Relaxed structures from a DFT study of gaseous BBr3(thf); name: tribromo(tetrahydrofuran)boron

They can include metastable forms and fragments. An ion may have rearranged or come apart. Learned potentials proposed many of the starting structures.

The neutral form of BBr3(thf) (1 B, 3 Br, 4 C, 8 H and 1 O atoms, singlet), relaxed in ωB97X-D3(BJ):
17
pbc="F F F"
B 0.243 -2.041 -0.593
Br -1.722 -2.165 -0.955
Br 0.802 -3.243 0.875
Br 1.33 -2.302 -2.228
C -0.063 1.332 1.126
C -0.532 1.536 -0.316
C 0.281 0.515 -1.09
O 0.507 -0.579 -0.116
C 0.047 -0.177 1.229
H 0.919 1.804 1.29
H -0.765 1.731 1.871
H -1.605 1.306 -0.407
H -0.36 2.555 -0.69
H -0.232 0.083 -1.955
H 1.28 0.866 -1.379
H -0.921 -0.669 1.398
H 0.792 -0.551 1.938

The cation of BBr3(thf) (1 B, 3 Br, 4 C, 8 H and 1 O atoms, charge +1, doublet), relaxed in ωB97X-D3(BJ):
17
pbc="F F F"
B 0.322 -2.034 -0.476
Br -1.368 -2.547 -1.542
Br 0.76 -3.228 0.952
Br 1.314 -2.325 -2.22
C 0.011 1.37 1.137
C -0.537 1.586 -0.276
C 0.147 0.507 -1.09
O 0.31 -0.61 -0.102
C 0.007 -0.135 1.296
H 1.034 1.764 1.23
H -0.61 1.843 1.911
H -1.629 1.451 -0.301
H -0.306 2.583 -0.676
H -0.438 0.113 -1.928
H 1.165 0.765 -1.411
H -0.973 -0.557 1.556
H 0.791 -0.55 1.938

The anion of BBr3(thf) (1 B, 3 Br, 4 C, 8 H and 1 O atoms, charge -1, doublet), relaxed in ωB97X-D3(BJ):
17
pbc="F F F"
B -0.874 -2.317 -0.652
Br -2.825 -1.932 -0.876
Br -0.48 -3.371 1.001
Br -0.028 -3.071 -2.294
C -0.395 0.738 1.054
C -0.493 1.253 -0.4
C 0.929 1.051 -0.942
O 1.781 1.106 0.2
C 1.088 0.358 1.2
H -0.675 1.525 1.773
H -1.044 -0.134 1.221
H -1.232 0.686 -0.984
H -0.769 2.32 -0.424
H 1.013 0.061 -1.428
H 1.259 1.83 -1.646
H 1.221 -0.724 1.02
H 1.525 0.619 2.177

The neutral form of BBr2(thf) (1 B, 2 Br, 4 C, 8 H and 1 O atoms, doublet), relaxed in ωB97X-D3(BJ):
16
pbc="F F F"
B -2.029 -0.968 -0.487
Br -2.765 -0.505 1.296
Br -3 -0.272 -2.037
C 0.866 1.101 0.46
C 1.583 -0.246 0.319
C 0.425 -1.22 0.199
O -0.575 -0.465 -0.564
C -0.286 0.988 -0.523
H 0.476 1.221 1.483
H 1.513 1.961 0.232
H 2.224 -0.485 1.178
H 2.202 -0.267 -0.592
H 0.628 -2.134 -0.372
H -0.026 -1.47 1.171
H -0.026 1.272 -1.551
H -1.21 1.49 -0.212

The cation of BBr2(thf) (1 B, 2 Br, 4 C, 8 H and 1 O atoms, charge +1, singlet), relaxed in ωB97X-D3(BJ):
16
pbc="F F F"
B -2.078 -0.731 -0.509
Br -2.602 -2.402 0.146
Br -3.164 0.372 -1.557
C 1.039 1.177 0.284
C 1.534 -0.271 0.346
C 0.274 -1.078 0.568
O -0.768 -0.27 -0.188
C -0.217 1.097 -0.555
H 0.809 1.562 1.289
H 1.769 1.854 -0.182
H 2.247 -0.439 1.166
H 2.02 -0.565 -0.596
H 0.261 -2.08 0.128
H -0.078 -1.1 1.608
H -0.042 1.057 -1.638
H -1.004 1.818 -0.31

The anion of BBr2(thf) (1 B, 2 Br, 4 C, 8 H and 1 O atoms, charge -1, singlet), relaxed in ωB97X-D3(BJ):
16
pbc="F F F"
B 1.185 -2.889 -0.801
Br 2.207 -4.689 -0.851
Br 1.718 -2.103 1.072
C 0.081 0.703 -0.954
C -1.153 0.027 -0.318
C -1.191 0.613 1.101
O -0.498 1.859 1.025
C 0.615 1.604 0.168
H 0.819 -0.051 -1.269
H -0.204 1.301 -1.835
H -2.073 0.278 -0.87
H -1.038 -1.068 -0.313
H -2.206 0.816 1.479
H -0.671 -0.06 1.808
H 1.409 1.082 0.735
H 1 2.576 -0.177
